Relaxed structures: P63/mmc Ti3AlC2(0001) on Fm-3m TiN(100)

8 cells of Ti3AlC2(0001) on 7 of TiN(100), with [11-20] along [011]; the film is strained by −1.4% and −2.4% in the plane and +1.1% along its normal. The learned potential PET-MAD placed the film on the substrate, for up to three pairs of terminations. DFT then relaxed up to 6 Å on each side of the interface, with the rest of the substrate held and the rest of the film rigid, and the same atoms of each slab alone.

The interface (16 Al, 32 C, 42 N and 90 Ti atoms), relaxed in r2SCAN+rVV10:
180
Lattice="2.9929 0 0 0 20.9503 0 0 0 43.2" pbc="T T F"
N 0.001 0 6.956
N 0.001 2.993 6.956
N 0.001 5.985 6.956
N 0.001 8.978 6.956
N 0.001 11.971 6.956
N 0.001 14.964 6.956
N 0.001 17.957 6.956
Ti 1.496 1.494 7.138
Ti 1.496 4.487 7.138
Ti 1.496 7.48 7.138
Ti 1.496 10.473 7.138
Ti 1.496 13.466 7.138
Ti 1.496 16.459 7.138
Ti 1.496 19.451 7.138
Ti 2.991 -0.002 9.139
N 1.496 1.495 9.119
Ti 2.991 2.991 9.139
N 1.496 4.488 9.119
Ti 2.991 5.984 9.139
N 1.496 7.481 9.119
Ti 2.991 8.977 9.139
N 1.496 10.473 9.119
Ti 2.991 11.97 9.139
N 1.496 13.466 9.119
Ti 2.991 14.962 9.139
N 1.496 16.459 9.119
Ti 2.991 17.955 9.139
N 1.496 19.452 9.119
N 2.992 -0.001 11.249
Ti 1.494 1.496 11.219
N 2.992 2.992 11.249
Ti 1.494 4.489 11.219
N 2.992 5.984 11.249
Ti 1.494 7.482 11.219
N 2.992 8.977 11.249
Ti 1.494 10.475 11.219
N 2.992 11.97 11.249
Ti 1.494 13.468 11.219
N 2.992 14.963 11.249
Ti 1.494 16.461 11.219
N 2.992 17.956 11.249
Ti 1.494 19.454 11.219
N 1.495 1.494 13.317
Ti 2.991 2.993 13.34
N 1.495 4.488 13.323
N 1.495 13.47 13.32
Ti 2.991 14.962 13.343
N 1.495 16.465 13.319
Ti 2.991 17.96 13.334
N 1.495 19.452 13.304
Ti 2.991 20.947 13.333
Ti 2.991 5.994 13.38
N 1.495 7.484 13.375
Ti 2.991 8.966 13.412
N 1.495 10.47 13.365
Ti 2.991 11.975 13.377
Ti 1.495 1.473 15.414
N 2.991 2.959 15.408
Ti 1.495 4.445 15.423
Ti 1.495 10.481 15.44
Ti 1.495 13.487 15.422
N 2.991 14.992 15.414
Ti 1.495 16.497 15.413
N 2.991 17.967 15.407
Ti 1.495 19.443 15.394
N 2.991 20.936 15.405
N 2.991 5.975 15.456
Ti 1.495 7.495 15.524
N 2.991 8.989 15.535
N 2.991 11.98 15.46
Ti 2.992 2.902 17.42
Ti 2.991 5.826 17.438
Ti 2.992 15.043 17.402
Ti 2.992 18.016 17.415
Ti 2.991 20.897 17.391
Ti 2.991 12.169 17.463
N 1.495 4.356 17.605
Ti 2.992 8.963 17.61
N 1.495 13.597 17.588
N 1.495 19.453 17.579
N 1.495 1.418 17.805
N 1.495 16.524 17.839
N 1.495 7.409 17.997
N 1.496 10.536 18.295
Ti 1.496 3.877 19.741
Ti 1.496 19.425 19.735
Ti 0 1.243 19.801
Ti 1.496 14.024 19.76
Ti 0 16.733 19.801
Ti 0.001 6.582 19.904
Ti 1.497 8.982 19.916
Ti 0 11.354 19.883
C 0 20.355 20.84
C 1.497 2.071 20.898
C 0 4.717 20.881
C 1.497 12.373 20.937
C 0 14.992 20.867
C 1.497 17.663 20.872
C 1.497 7.267 21.059
C 0 9.794 21.07
Ti 1.497 0.254 22.182
Ti 0 2.901 22.193
Ti 1.497 5.495 22.227
Ti 0 13.297 22.201
Ti 1.497 15.911 22.192
Ti 0 18.563 22.178
Ti 0 8.104 22.299
Ti 1.497 10.706 22.282
C 0 1.125 23.496
C 1.497 3.741 23.513
C 0 6.346 23.547
C 0 11.586 23.545
C 1.497 14.196 23.508
C 0 16.819 23.495
C 1.497 19.445 23.491
C 1.497 8.969 23.572
Ti 1.497 1.988 24.616
Ti 0.001 4.607 24.616
Ti 1.497 7.226 24.616
Ti 0.001 9.844 24.616
Ti 1.497 12.463 24.616
Ti 0.001 15.082 24.616
Ti 1.497 17.701 24.616
Ti 0.001 20.32 24.616
Al 1.495 0.245 26.91
Al 2.992 2.864 26.91
Al 1.495 5.482 26.91
Al 2.992 8.101 26.91
Al 1.495 10.72 26.91
Al 2.992 13.339 26.91
Al 1.495 15.958 26.91
Al 2.992 18.576 26.91
Ti 1.495 1.989 29.204
Ti 2.991 4.607 29.204
Ti 1.495 7.226 29.204
Ti 2.991 9.845 29.204
Ti 1.495 12.464 29.204
Ti 2.991 15.083 29.204
Ti 1.495 17.701 29.204
Ti 2.991 20.32 29.204
C 2.99 1.113 30.307
C 1.494 3.732 30.307
C 2.99 6.351 30.307
C 1.494 8.969 30.307
C 2.99 11.588 30.307
C 1.494 14.207 30.307
C 2.99 16.826 30.307
C 1.494 19.445 30.307
Ti 1.491 0.24 31.605
Ti 2.987 2.859 31.605
Ti 1.491 5.477 31.605
Ti 2.987 8.096 31.605
Ti 1.491 10.715 31.605
Ti 2.987 13.334 31.605
Ti 1.491 15.953 31.605
Ti 2.987 18.571 31.605
C 1.492 1.983 32.898
C 2.989 4.602 32.898
C 1.492 7.221 32.898
C 2.989 9.84 32.898
C 1.492 12.459 32.898
C 2.989 15.077 32.898
C 1.492 17.696 32.898
C 2.989 20.315 32.898
Ti 2.989 1.11 34.007
Ti 1.492 3.728 34.007
Ti 2.989 6.347 34.007
Ti 1.492 8.966 34.007
Ti 2.989 11.585 34.007
Ti 1.492 14.204 34.007
Ti 2.989 16.823 34.007
Ti 1.492 19.441 34.007
Al 1.499 0.23 36.264
Al 0.002 2.849 36.264
Al 1.499 5.468 36.264
Al 0.002 8.086 36.264
Al 1.499 10.705 36.264
Al 0.002 13.324 36.264
Al 1.499 15.943 36.264
Al 0.002 18.561 36.264

The strained slab of P63/mmc Ti3AlC2(0001) alone (16 Al, 32 C and 48 Ti atoms), relaxed in r2SCAN+rVV10:
96
Lattice="2.9929 0 0 0 20.9503 0 0 0 30.24" pbc="T T F"
Ti 0.005 1.105 6.933
Ti 1.502 3.724 6.933
Ti 0.005 6.342 6.933
Ti 1.501 8.961 6.933
Ti 0.005 11.58 6.933
Ti 1.502 14.199 6.933
Ti 0.005 16.817 6.933
Ti 1.502 19.436 6.933
C 1.502 1.979 7.989
C 0.005 4.598 7.989
C 1.502 7.216 7.989
C 0.005 9.835 7.989
C 1.502 12.454 7.989
C 0.005 15.073 7.989
C 1.502 17.692 7.989
C 0.005 20.31 7.989
Ti 1.502 0.233 9.315
Ti 0.005 2.852 9.315
Ti 1.502 5.471 9.315
Ti 0.005 8.09 9.315
Ti 1.501 10.708 9.315
Ti 0.005 13.327 9.315
Ti 1.502 15.946 9.315
Ti 0.005 18.565 9.315
C 0.005 1.108 10.606
C 1.502 3.727 10.606
C 0.005 6.345 10.606
C 1.502 8.964 10.606
C 0.005 11.583 10.606
C 1.502 14.202 10.606
C 0.005 16.82 10.606
C 1.502 19.439 10.606
Ti 1.502 1.984 11.698
Ti 0.005 4.602 11.698
Ti 1.502 7.221 11.698
Ti 0.005 9.84 11.698
Ti 1.502 12.459 11.698
Ti 0.005 15.078 11.698
Ti 1.502 17.696 11.698
Ti 0.005 20.315 11.698
Al 1.5 0.24 13.991
Al 0.004 2.859 13.991
Al 1.5 5.478 13.991
Al 0.004 8.097 13.991
Al 1.5 10.716 13.991
Al 0.004 13.334 13.991
Al 1.5 15.953 13.991
Al 0.004 18.572 13.991
Ti 1.499 1.984 16.285
Ti 0.003 4.603 16.285
Ti 1.499 7.222 16.285
Ti 0.003 9.841 16.285
Ti 1.499 12.459 16.285
Ti 0.003 15.078 16.285
Ti 1.499 17.697 16.285
Ti 0.003 20.316 16.285
C 0.002 1.109 17.389
C 1.498 3.727 17.389
C 0.002 6.346 17.389
C 1.498 8.965 17.389
C 0.002 11.584 17.389
C 1.498 14.202 17.389
C 0.002 16.821 17.389
C 1.498 19.44 17.389
Ti 1.495 0.235 18.687
Ti 2.992 2.854 18.687
Ti 1.495 5.473 18.687
Ti 2.992 8.092 18.687
Ti 1.495 10.71 18.687
Ti 2.992 13.329 18.687
Ti 1.495 15.948 18.687
Ti 2.992 18.567 18.687
C 1.497 1.979 19.979
C 0 4.598 19.979
C 1.497 7.216 19.979
C 0 9.835 19.979
C 1.497 12.454 19.979
C 0 15.073 19.979
C 1.497 17.692 19.979
C 0 20.311 19.979
Ti 0.001 1.105 21.088
Ti 1.497 3.724 21.088
Ti 0.001 6.343 21.088
Ti 1.497 8.962 21.088
Ti 0.001 11.58 21.088
Ti 1.497 14.199 21.088
Ti 0.001 16.818 21.088
Ti 1.497 19.437 21.088
Al 1.503 0.225 23.345
Al 0.007 2.844 23.345
Al 1.503 5.463 23.345
Al 0.007 8.082 23.345
Al 1.503 10.701 23.345
Al 0.007 13.319 23.345
Al 1.503 15.938 23.345
Al 0.007 18.557 23.345
